Relaxed structures: amorphous SiO2/HfO2 with an oxide layer of 75% Ac and 25% Ti

Each slab has the added oxide between SiO2 below and HfO2 above. Learned potentials melted, quenched and relaxed it. DFT then relaxed only its middle, for up to 12 steps.

A slab (Ac6Hf24O109Si24Ti2), relaxed in r2SCAN:
165
Lattice="10.5 0 0 0 10.5 0 0 0 30" pbc="T T F"
O 1.002 2.716 5.427
O 2.278 7.878 5.449
O 2.104 0.169 5.49
O 9.487 4.816 5.544
O 1.642 5.239 5.556
O 3.65 2.209 5.692
O 10.461 9.365 5.751
Si 2.14 1.703 6.042
Si 0.465 4.179 5.969
Si 1.547 9.244 6.031
O 4.192 6.049 6.134
O 9.032 7.354 6.135
O 7.857 9.764 6.098
O 6.905 5.936 6.192
Si 2.596 6.413 6.154
O 5.622 3.816 6.291
Si 8.516 5.862 6.405
O 6.033 1.217 6.464
Si 4.952 2.414 6.64
Si 9.152 8.893 6.563
Si 5.515 5.344 6.807
Si 6.982 0.121 7.166
O 0.287 3.91 7.559
O 1.738 9.137 7.634
O 2.01 1.713 7.678
O 2.138 6.531 7.709
O 8.753 5.523 7.969
O 6.092 9.52 7.996
O 8.085 0.843 8.149
O 4.447 2.524 8.19
O 9.304 9.105 8.198
O 5.449 5.414 8.443
Si 2.284 7.912 8.531
O 3.814 0.083 8.558
Si 3.244 1.565 8.72
Si 9.769 4.477 8.659
O 3.886 8.082 8.78
Si 4.805 9.402 8.967
Si 8.773 10.257 9.213
O 8.853 3.36 9.421
O 0.228 5.167 9.746
Si 5.779 5.806 9.987
O 6.525 7.264 10.042
O 1.581 8.05 9.984
O 9.911 0.526 10.078
O 3.008 1.898 10.279
O 7.886 9.521 10.372
O 5.295 9.551 10.484
O 6.887 4.71 10.569
Si 8.123 3.72 10.821
Si 6.585 8.662 10.89
O 4.57 5.615 10.996
Si 0.001 5.374 11.322
Si 1.708 8.727 11.447
O 2.728 10.011 11.477
Si 10.345 0.439 11.642
O 7.442 2.458 11.608
Si 2.652 1.146 11.688
O 10.072 6.843 11.69
O 9.284 4.351 11.779
O 1.067 1.442 11.933
O 0.297 9.398 11.97
O 1.407 5.038 12.1
O 2.294 7.641 12.501
O 6.567 8.402 12.461
O 9.219 0.838 12.704
Ac 4.9 3.981 12.699
O 3.482 1.74 12.92
Si 7.937 1.76 13.024
Si 2.009 6.141 13.127
Ac 8.59 7.484 13.344
O 6.817 0.684 13.471
O 6.756 5.732 13.592
O 3.416 5.662 13.727
O 8.139 2.968 14.06
O 0.908 6.359 14.328
Ac 4.918 7.522 14.469
O 4.894 9.998 14.792
Si 6.452 10.403 14.872
Hf 7.45 4.547 15.133
O 5.597 3.987 15.169
O 9.915 8.669 15.182
O 7.233 8.989 15.256
Ac 2.858 0.766 15.41
Ti 0.927 7.744 15.548
O 2.392 8.702 15.476
O 8.137 6.438 15.821
O 6.825 0.962 16.008
O 10.185 1.818 16.111
O 2.816 2.97 16.32
Hf 8.635 8.182 16.749
O 4.772 6.75 16.828
O 7.836 3.54 16.892
Hf 8.456 1.609 16.964
O 0.066 7.035 17.033
Ac 0.791 3.495 17.313
O 4.293 0.888 17.409
Ac 5.107 3.278 17.406
O 9.178 10.085 17.506
O 6.538 8.648 18.438
Ti 5.186 7.102 18.461
O 1.505 1.403 18.558
O 6.722 1.394 18.582
O 1.72 5.407 18.592
O 4 8.722 18.59
O 6.212 5.469 18.683
Hf 5.228 10.361 18.739
O 1.14 8.749 18.843
O 9.361 1.919 18.894
O 8.954 7.813 18.895
Hf 0.055 0.03 18.985
Hf 0.23 6.745 19.028
O 9.44 5.247 19.441
O 3.763 3.384 19.618
O 3.942 6.69 19.947
Hf 7.595 5.199 20.077
Hf 2.704 8.722 20.127
O 3.872 0.134 20.212
Hf 7.867 1.546 20.189
Hf 2.601 1.762 20.2
Hf 2.772 5.055 20.23
Hf 7.749 8.736 20.184
O 9.103 10.291 20.369
O 6.992 3.371 20.636
O 6.553 10.377 20.635
O 1.465 3.423 20.749
O 1.412 6.945 20.713
O 6.865 6.987 20.741
O 1.381 10.46 20.716
O 2.625 1.678 22.343
O 7.872 1.673 22.331
O 2.628 5.175 22.35
O 7.875 5.18 22.334
O 2.625 8.67 22.343
O 7.873 8.672 22.338
O 0.1 1.676 22.533
O 5.345 1.666 22.531
O 0.102 5.173 22.537
O 5.35 5.169 22.54
O 0.1 8.674 22.531
O 5.349 8.667 22.537
Hf 1.218 3.424 22.831
Hf 6.461 3.418 22.815
Hf 1.219 6.923 22.828
Hf 6.467 6.919 22.825
Hf 1.216 10.423 22.823
Hf 6.463 10.419 22.82
Hf 3.881 1.665 23.928
Hf 9.128 1.673 23.917
Hf 3.884 5.166 23.933
Hf 9.128 5.173 23.92
Hf 3.881 8.665 23.928
Hf 9.131 8.673 23.92
O 2.589 3.418 24.306
O 7.836 3.425 24.282
O 2.589 6.925 24.305
O 7.838 6.924 24.299
O 10.278 6.925 24.346
O 2.589 10.422 24.294
O 7.837 10.429 24.289
O 10.278 10.423 24.346
O 5.032 3.413 24.35
O 10.276 3.422 24.352
O 5.032 6.915 24.355
O 5.032 10.415 24.353

A slab (Ac6Hf24O109Si24Ti2), relaxed in r2SCAN:
165
Lattice="10.5 0 0 0 10.5 0 0 0 30" pbc="T T F"
O 3.56 4.599 5.389
O 1.228 3.155 5.592
O 6.222 5.467 5.644
O 5.62 2.829 5.716
O 1.014 5.761 5.742
O 0.452 0.403 5.987
Si 5.069 4.354 6.036
Si 2.032 4.522 6.041
O 6.392 0.08 6.101
O 8.871 6.285 6.057
O 6.923 8.059 6.165
O 0.21 8.219 6.247
Si 7.275 6.494 6.399
Si 10.4 6.647 6.544
Si 0.953 1.858 6.553
Si 6.131 1.59 6.668
Si 10.399 9.663 6.92
Si 7.186 9.444 6.979
O 8.786 9.761 7.09
O 2.431 1.623 7.163
O 7.603 1.926 7.227
O 10.278 2.245 7.607
O 4.848 4.446 7.643
O 2.263 4.556 7.653
O 5.017 1.381 7.821
O 8.531 4.134 7.983
O 7.056 6.276 7.99
Si 8.781 2.547 8.115
O 0.083 6.417 8.154
Si 3.51 1.493 8.355
O 0.661 9.747 8.365
O 6.623 9.384 8.515
Si 3.548 4.322 8.612
Si 7.683 5.137 8.921
O 3.064 0.186 9.164
O 3.448 2.837 9.259
O 8.867 2.081 9.684
Si 10.152 6.509 9.689
O 3.593 5.329 9.87
Si 0.481 9.296 9.899
O 6.588 4.62 10.022
O 8.751 5.779 9.954
Si 6.073 9.571 10.046
O 9.97 8.052 10.085
O 4.599 8.811 10.141
O 1.917 8.762 10.41
Si 3.266 9.689 10.469
O 0.723 5.735 10.615
O 10.34 0.034 10.689
O 5.938 0.481 10.784
O 7.161 8.572 10.79
Si 9.844 1.543 10.887
O 0.676 2.465 11.082
Si 3.55 5.051 11.457
Si 6.564 4.986 11.607
O 2.98 3.551 11.796
O 3.226 10.414 11.899
O 5.021 5.043 12.077
Si 1.034 5.828 12.201
O 9.092 1.585 12.309
O 2.641 6.099 12.279
O 7.191 6.344 12.258
Si 7.17 8 12.252
Si 1.515 3.002 12.354
O 7.217 3.833 12.509
Ac 4.667 1.538 12.712
O 0.78 4.373 12.913
O 0.159 6.958 12.872
O 8.45 8.345 13.146
O 5.885 8.523 13.071
Ti 8.098 2.557 13.474
O 1.902 2.028 13.553
Si 9.85 7.954 13.843
O 6.747 1.678 14.152
O 0.165 9.258 14.157
Ti 5.294 8.743 14.752
O 4.327 10.242 14.766
O 8.757 3.493 14.878
Ac 1.792 0.023 15.032
O 4.48 2.805 14.967
O 4.646 6.99 15.003
Ac 7.252 5.947 15.197
O 9.502 7.045 15.182
O 2.122 6.481 15.657
O 6.759 8.458 15.787
Ac 2.419 3.769 15.972
O 0.649 1.855 16.101
Hf 6.12 2.5 16.159
Si 3.603 6.85 16.285
O 7.839 1.411 16.53
Hf 9.465 2.654 16.663
O 0.185 4.592 16.691
O 6.769 4.304 16.756
Hf 0.388 6.835 16.769
O 3.528 8.385 16.891
O 0.397 8.852 17.076
O 4.166 5.648 17.18
Ac 7.87 9.644 17.619
O 5.349 2.094 17.944
O 9.491 6.32 18.191
O 1.677 6.219 18.287
O 2.307 0.576 18.442
O 9.582 0.902 18.381
O 2.036 3.408 18.429
O 9.236 3.46 18.52
Hf 3.592 9.493 18.603
O 5.594 9.954 18.584
Hf 0.413 4.567 18.835
Hf 0.459 9.902 18.89
Ac 5.663 4.656 19.157
O 7.162 7.778 19.333
O 4.258 7.834 19.642
O 1.949 8.714 19.572
O 9.519 8.786 19.564
Hf 5.649 1.37 19.865
Hf 9.223 2.048 20.043
Hf 2.193 2.065 19.968
O 7.245 2.574 20
Hf 8.931 6.904 20.021
Hf 2.427 6.793 20.061
O 4.088 2.633 20.189
O 0.436 3.155 20.377
Hf 5.862 8.737 20.398
O 0.49 0.608 20.543
O 3.797 5.464 20.546
O 7.567 5.517 20.549
O 0.415 5.91 20.49
O 4.168 10.423 20.532
O 7.168 10.44 20.531
O 2.186 1.624 22.169
O 5.688 1.627 22.166
O 9.18 1.63 22.171
O 2.202 6.873 22.162
O 5.695 6.876 22.162
O 9.188 6.878 22.169
O 2.194 4.346 22.362
O 5.694 4.348 22.365
O 9.194 4.351 22.372
O 2.191 9.598 22.358
O 5.695 9.601 22.357
O 9.193 9.6 22.361
Hf 3.942 0.215 22.647
Hf 7.442 0.219 22.649
Hf 3.946 5.464 22.649
Hf 0.442 0.214 22.652
Hf 0.446 5.461 22.652
Hf 7.442 5.467 22.654
Hf 2.196 8.126 23.747
Hf 5.695 8.129 23.747
Hf 2.192 2.877 23.755
Hf 5.691 2.878 23.755
Hf 9.19 2.878 23.759
Hf 9.193 8.13 23.752
O 0.436 1.582 24.125
O 3.941 1.584 24.122
O 7.435 1.585 24.127
O 0.451 6.832 24.119
O 3.95 6.834 24.12
O 7.44 6.837 24.127
O 0.446 4.024 24.184
O 3.94 4.027 24.18
O 7.441 4.029 24.184
O 0.444 9.273 24.178
O 3.943 9.277 24.172
O 7.445 9.279 24.175

A slab (Ac6Hf24O109Si24Ti2), relaxed in r2SCAN:
165
Lattice="10.5 0 0 0 10.5 0 0 0 30" pbc="T T F"
O 8.038 7.598 5.463
O 1.297 8.131 5.548
O 9.515 9.741 5.486
O 1.598 0.231 5.713
O 1.614 5.299 5.666
O 8.597 4.931 5.848
O 6.602 9.758 5.942
O 2.584 2.646 5.962
Si 0.568 9.525 6.046
Si 8.099 9.102 6.093
O 4.185 0.449 6.423
Si 8.619 6.443 6.427
Si 1.216 6.733 6.389
Si 2.69 1.112 6.545
O 0.085 3.268 6.46
Si 1.607 3.85 6.47
O 10.165 6.702 6.828
Si 9.147 3.828 6.924
O 7.977 2.748 7.09
Si 5.559 10.349 7.082
O 2.138 6.81 7.724
O 8.351 9.051 7.705
O 0.426 9.484 7.672
O 6.371 1.012 7.829
O 7.773 6.522 7.8
O 2.039 4.202 7.989
O 2.243 1.185 8.115
O 9.152 0.88 8.29
Si 7.746 1.691 8.285
O 5.19 9.317 8.313
O 9.245 4.48 8.432
Si 9.56 9.828 8.46
Si 2.451 5.575 8.737
Si 8.066 5.465 8.98
O 4.051 5.562 8.982
O 6.657 4.666 9.059
Si 2.171 0.692 9.623
O 7.567 2.273 9.754
Si 5.261 4.835 9.818
Si 4.583 9.592 9.805
O 2.962 9.781 9.752
O 9.579 9.287 9.98
O 1.647 5.912 10.075
O 0.694 0.698 10.219
O 4.883 3.342 10.343
O 5.165 0.513 10.422
O 8.403 5.916 10.514
O 2.903 1.737 10.636
O 4.841 8.317 10.757
Si 4.502 1.907 10.997
O 9.691 3.276 11.026
Si 8.358 2.332 11.149
O 5.602 5.79 11.104
Si 10.133 10.314 11.107
O 8.909 0.812 11.524
Si 1.816 5.999 11.695
Si 4.775 7.046 11.753
O 3.381 6.287 12.012
O 1.509 4.423 12.113
Si 8.506 6.121 12.152
O 7.365 2.713 12.324
Si 0.002 3.832 12.339
O 0.983 7.088 12.44
O 0.402 9.833 12.405
O 8.911 7.615 12.482
O 4.488 2.018 12.598
O 9.625 5.084 12.879
O 7.324 5.645 13.173
O 5.365 7.425 13.195
Ac 2.152 1.241 13.294
O 0.153 2.59 13.339
Ac 5.574 4.043 13.631
Hf 10.353 8.204 13.783
O 3.654 9.141 14.149
Ac 8.579 1.328 14.235
O 9.046 9.562 14.431
Si 4.96 8.194 14.585
O 1.388 10.108 14.829
O 7.397 3.458 15.048
Hf 8.222 5.358 15.168
O 1.44 7.652 15.216
O 9.22 7.177 15.313
Si 2.452 8.91 15.3
O 6.183 8.954 15.267
O 2.606 2.074 15.667
O 4.218 7.281 15.702
O 4.186 4.537 15.767
O 10.498 1.392 16.082
O 6.728 6.014 16.241
Hf 8.17 9.006 16.213
O 7.758 0.415 16.32
O 9.603 4.657 16.331
Ti 1.599 0.775 16.512
O 2.916 9.655 16.655
Ti 3.447 3.38 16.981
Hf 4.978 6.046 17.154
Ac 0.226 6.568 17.37
O 9.852 9.03 17.361
O 4.502 1.982 17.526
Ac 8.889 2.591 17.468
Ac 5.223 9.936 17.758
O 1.966 4.087 17.948
O 7.146 8.387 18.022
O 4.545 4.418 18.27
O 1.659 0.774 18.386
O 7.242 4.147 18.562
O 4.211 7.247 18.611
O 6.771 1.211 18.654
O 1.446 8.184 18.669
Hf 0.156 9.824 19.05
Hf 5.648 2.859 19.094
O 9.562 1.096 19.212
O 9.02 6.516 19.34
O 10.023 4.113 19.455
O 3.861 9.744 19.749
Hf 1.431 4.242 19.868
Hf 2.847 7.95 19.988
Hf 7.693 7.912 19.951
Hf 8.203 4.776 20.146
Hf 7.91 0.682 20.244
Hf 2.807 0.908 20.221
O 9.123 9.336 20.204
O 4.229 2.247 20.274
O 1.734 6.128 20.494
O 6.795 6.182 20.643
O 6.635 9.63 20.602
O 1.481 2.467 20.672
O 7.095 2.682 20.674
O 1.476 9.715 20.672
O 2.756 0.875 22.283
O 8.007 0.875 22.288
O 2.754 4.375 22.285
O 8.006 4.375 22.289
O 2.756 7.875 22.282
O 8.008 7.874 22.288
O 0.228 0.875 22.476
O 5.478 0.875 22.48
O 0.226 4.376 22.48
O 5.476 4.373 22.479
O 0.227 7.876 22.479
O 5.48 7.874 22.479
Hf 1.342 2.626 22.767
Hf 6.594 2.625 22.772
Hf 1.342 6.127 22.766
Hf 6.593 6.123 22.77
Hf 1.343 9.625 22.765
Hf 6.594 9.625 22.769
Hf 4.006 0.873 23.869
Hf 9.259 0.874 23.871
Hf 4.005 4.373 23.87
Hf 9.256 4.374 23.874
Hf 4.007 7.874 23.867
Hf 9.257 7.875 23.872
O 2.711 2.627 24.242
O 7.963 2.627 24.247
O 2.71 6.129 24.241
O 7.961 6.126 24.246
O 2.712 9.628 24.239
O 7.962 9.627 24.245
O 5.153 2.624 24.297
O 10.404 2.623 24.293
O 5.151 6.123 24.292
O 10.404 6.125 24.294
O 5.153 9.623 24.292
O 10.405 9.625 24.292

A slab (Ac6Hf24O109Si24Ti2), relaxed in r2SCAN:
165
Lattice="10.5 0 0 0 10.5 0 0 0 30" pbc="T T F"
O 3.55 8.438 5.345
O 6.117 7.909 5.406
O 0.806 8.001 5.539
O 8.722 7.001 5.577
O 2.307 5.9 5.786
O 5.354 0.035 6.004
O 6.654 5.325 6.047
Si 2.321 7.546 5.967
Si 4.986 8.916 6.031
Si 7.18 6.887 6.137
O 6.625 2.439 6.408
Si 10.06 7.42 6.443
Si 6.469 0.862 6.928
O 7.717 10.283 6.872
O 0.992 3.598 6.98
Si 6.401 3.985 6.989
Si 1.484 5.181 7.034
O 0.138 6.085 7.204
O 9.618 8.591 7.495
O 4.889 4.062 7.559
O 7.299 7.582 7.622
O 2.421 7.739 7.581
O 4.834 8.659 7.637
Si 8.091 9.01 7.86
O 7.447 4.266 8.189
Si 1.266 2.675 8.314
O 2.571 5.163 8.26
O 0.709 1.144 8.427
Si 3.432 8.661 8.432
O 2.777 10.134 8.424
O 2.889 2.609 8.505
O 6.251 1.048 8.553
Si 3.678 4.028 8.626
Si 1.564 0.128 9.365
O 7.802 9.585 9.354
O 0.707 3.522 9.57
Si 6.528 0.025 9.814
Si 7.916 4.149 9.756
O 3.433 7.986 9.886
O 0.746 9.37 9.966
O 4.185 4.46 10.092
O 8.502 2.679 10.16
O 8.881 5.407 10.156
O 5.438 9.421 10.261
O 2.038 0.942 10.665
O 6.65 4.322 10.733
O 5.558 6.736 10.681
Si 4.712 8.111 10.857
O 9.471 0.346 11.013
Si 5.324 5.165 10.994
O 6.593 0.981 11.111
Si 0.91 3.868 11.129
O 9.647 7.82 11.183
Si 10.195 9.38 11.201
O 0.696 5.471 11.314
Si 9.667 6.16 11.377
Si 9.057 1.87 11.496
O 2.308 3.3 11.775
O 10.297 2.957 11.906
Si 2.59 1.69 11.97
O 4.134 1.327 12.098
O 4.222 8.304 12.366
Si 5.717 1.178 12.496
O 4.98 5.032 12.575
O 0.231 9.488 12.757
O 8.424 1.78 12.946
O 9.206 5.862 12.886
O 6.02 2.633 13.145
O 1.714 1.208 13.257
O 5.955 10.488 13.518
Si 5.595 4.052 13.731
Si 0.874 10.49 13.934
Ti 4.421 7.879 14.131
Ac 9.291 3.535 14.382
O 1.007 4.845 14.442
O 5.927 7.1 14.443
Ac 10.489 7.289 14.519
O 6.872 4.611 14.555
O 1.897 9.394 14.577
O 4.257 3.797 14.661
O 3.005 6.802 14.657
Ti 2.731 5.002 14.815
O 10.307 0.458 15.04
O 8.363 7.949 15.157
O 4.549 9.107 15.54
Ac 7.041 9.864 15.469
Hf 7.255 6.295 15.86
O 9.145 5.607 16.022
O 2.659 0.927 16.438
Hf 2.827 9.51 16.355
O 2.66 4.655 16.534
O 9.956 2.914 16.755
O 1.178 8.336 16.939
Ac 4.177 2.781 16.957
O 6.549 7.861 17.13
O 5.974 0.982 17.184
O 6.099 4.944 17.17
Ac 0.395 1.018 17.541
Ac 0.479 4.827 17.701
O 2.877 9.587 18.53
O 2.018 2.781 18.594
O 2.521 6.393 18.729
O 7.846 9.888 18.762
O 7.805 6.253 18.881
Hf 1.399 8.085 18.899
Hf 6.705 8.054 19.043
Hf 6.335 0.875 19.08
O 7.085 2.848 19.083
Hf 6.302 4.812 19.071
O 10.425 6.824 19.34
O 4.42 4.211 19.589
O 0.204 9.507 19.649
O 4.461 1.422 19.651
O 9.731 1.382 19.773
O 5.383 6.645 19.774
O 5.451 9.539 19.79
O 9.843 4.32 19.946
Hf 2.995 2.817 20.269
Hf 3.521 6.11 20.333
Hf 3.573 10.016 20.341
Hf 8.622 2.851 20.444
Hf 9.021 10.027 20.422
Hf 9.009 6.136 20.456
O 2.639 8.102 20.795
O 7.999 8.1 20.805
O 2.3 1.008 20.957
O 7.502 1.015 20.953
O 2.276 4.6 20.976
O 7.481 4.652 20.961
O 3.568 2.837 22.567
O 8.817 2.835 22.566
O 3.569 6.326 22.566
O 8.818 6.332 22.565
O 3.571 9.827 22.561
O 8.824 9.829 22.565
O 1.038 2.83 22.756
O 6.289 2.832 22.759
O 1.04 6.329 22.756
O 6.29 6.329 22.762
O 1.044 9.83 22.764
O 6.295 9.828 22.754
Hf 2.155 1.081 23.046
Hf 7.407 1.081 23.042
Hf 2.159 4.581 23.048
Hf 7.407 4.58 23.048
Hf 2.159 8.079 23.044
Hf 7.41 8.079 23.047
Hf 4.823 9.827 24.145
Hf 4.821 2.83 24.152
Hf 10.069 2.83 24.15
Hf 4.821 6.328 24.153
Hf 10.072 6.329 24.151
Hf 10.071 9.829 24.153
O 3.524 1.082 24.517
O 8.772 1.083 24.518
O 3.525 4.587 24.526
O 8.776 4.587 24.523
O 3.528 8.08 24.516
O 8.778 8.082 24.523
O 0.715 1.081 24.575
O 5.965 1.077 24.567
O 0.719 4.577 24.574
O 5.969 4.576 24.577
O 0.72 8.077 24.573
O 5.97 8.081 24.574

A slab (Ac6Hf24O109Si24Ti2), relaxed in r2SCAN:
165
Lattice="10.5 0 0 0 10.5 0 0 0 30" pbc="T T F"
O 10.174 3.996 5.454
O 0.719 6.55 5.522
O 10.313 9.225 5.615
O 9.475 1.37 5.845
O 7.575 3.194 5.756
O 2.319 4.42 5.832
O 6.128 1.006 5.932
O 4.923 3.544 6.107
Si 0.816 5 6.086
Si 9.132 2.937 6.162
Si 0.765 8.012 6.225
O 2.261 8.677 6.286
Si 6.217 2.586 6.433
O 4.152 6.164 6.375
Si 10.264 0.127 6.499
O 5.412 8.695 6.509
Si 3.755 4.588 6.605
O 3.888 0.28 6.685
O 1.303 0.606 6.715
Si 5.433 10.312 6.826
Si 2.505 10.096 7.088
Si 4.936 7.294 7.251
O 0.504 5.069 7.684
O 6.242 6.45 7.698
O 9.269 3.171 7.767
O 0.287 7.834 7.77
O 9.679 10.195 7.962
O 6.409 2.52 8.058
O 8.171 8.088 8.119
O 3.454 4.271 8.169
O 6.099 10.469 8.309
Si 9.619 8.668 8.52
Si 9.75 4.507 8.552
O 4.032 7.667 8.555
O 8.523 5.543 8.678
Si 7.463 6.754 8.691
O 2.544 9.824 8.68
Si 6.594 1.3 9.119
O 8.207 1.146 9.592
Si 3.227 8.689 9.598
Si 3.132 4.055 9.705
O 1.897 2.979 9.871
O 10.186 4.358 10.083
O 9.755 8.193 10.069
O 6.882 6.797 10.201
O 4.504 3.561 10.376
O 5.87 1.452 10.549
O 1.919 8.258 10.508
O 0.229 10.405 10.476
O 2.686 5.377 10.559
O 4.256 9.454 10.611
Si 9.332 0.751 10.738
Si 0.668 3.362 10.87
Si 0.437 8.817 10.995
O 10.151 2.151 11.267
Si 4.846 2.365 11.424
Si 6.111 6.911 11.591
O 4.49 7.181 11.574
O 8.558 0.244 12.028
O 3.587 1.674 12.03
Si 4.758 8.793 12.029
O 1.301 4.035 12.209
Si 2.47 5.202 12.174
O 6.386 8.417 12.235
O 6.329 5.62 12.549
O 5.805 3.079 12.631
O 0.29 8.802 12.568
O 3.782 4.602 12.909
O 2.112 6.522 13.034
Ac 1.941 0.284 13.052
Ac 8.322 2.289 13.239
Si 5.334 4.527 13.297
O 4.122 9.543 13.265
O 9.764 4.121 14.009
O 10.303 0.954 14.258
Si 2.752 6.912 14.495
O 4.352 7.122 14.549
Ac 8.928 9.372 14.767
O 7.165 0.871 14.915
O 5.559 4.722 14.858
O 8.101 6.394 15.123
O 2.045 8.251 15.129
O 2.739 1.074 15.154
Ti 9.005 4.809 15.374
O 6.605 8.684 15.412
O 7.739 3.448 15.481
Hf 6.148 6.813 15.452
O 2.26 5.814 15.631
Ac 4.761 10.33 15.711
Ac 0.826 2.139 16.113
Ti 7.393 1.925 16.418
O 9.086 0.792 16.696
O 10.032 4.189 16.777
O 10.153 8.106 16.802
Hf 1.482 7.27 16.9
O 5.671 1.91 16.983
Ac 4.336 4.143 17.276
O 5.465 6.525 17.312
O 2.529 2.81 17.954
O 2.496 8.706 17.988
O 2.902 6.141 18.23
O 5.196 9.384 18.212
O 8.012 2.591 18.318
O 0.322 6.111 18.334
O 8.299 6.003 18.437
O 8.038 9.433 18.492
Hf 4.311 7.674 18.593
Hf 9.217 0.715 18.679
Hf 9.566 4.3 18.735
O 0.065 2.229 18.808
Hf 9.496 7.824 18.799
O 0.112 9.853 18.974
O 5.799 4.286 19.379
Hf 1.854 2.648 19.808
Hf 6.558 9.584 19.825
O 5.679 0.892 19.905
Hf 6.724 2.531 19.949
Hf 6.95 5.934 19.92
Hf 1.714 5.956 19.919
Hf 1.801 9.372 19.882
O 5.721 7.582 20.005
O 0.5 4.313 20.101
O 0.53 7.717 20.163
O 2.519 0.738 20.267
O 8.171 0.817 20.396
O 8.212 4.233 20.394
O 2.995 4.276 20.375
O 3.088 7.745 20.364
O 8.228 7.663 20.412
O 1.784 2.504 22.022
O 7.034 2.506 22.027
O 1.775 5.99 22.025
O 7.025 5.99 22.027
O 1.782 9.494 22.024
O 7.034 9.494 22.025
O 4.309 2.499 22.219
O 9.558 2.496 22.217
O 4.301 5.998 22.226
O 9.552 5.992 22.221
O 4.304 9.495 22.22
O 9.558 9.49 22.213
Hf 3.193 0.748 22.508
Hf 8.445 0.743 22.507
Hf 3.188 4.247 22.512
Hf 8.435 4.242 22.512
Hf 3.188 7.745 22.512
Hf 8.44 7.741 22.509
Hf 0.525 2.495 23.605
Hf 5.776 2.498 23.609
Hf 0.52 5.99 23.608
Hf 5.772 5.995 23.612
Hf 0.524 9.491 23.604
Hf 5.774 9.495 23.606
O 1.816 0.747 23.973
O 4.628 0.747 24.035
O 7.067 0.748 23.973
O 9.877 0.741 24.032
O 1.812 4.244 23.983
O 4.621 4.246 24.041
O 7.062 4.246 23.988
O 9.87 4.242 24.038
O 1.812 7.743 23.98
O 4.623 7.75 24.042
O 7.064 7.743 23.978
O 9.873 7.744 24.037
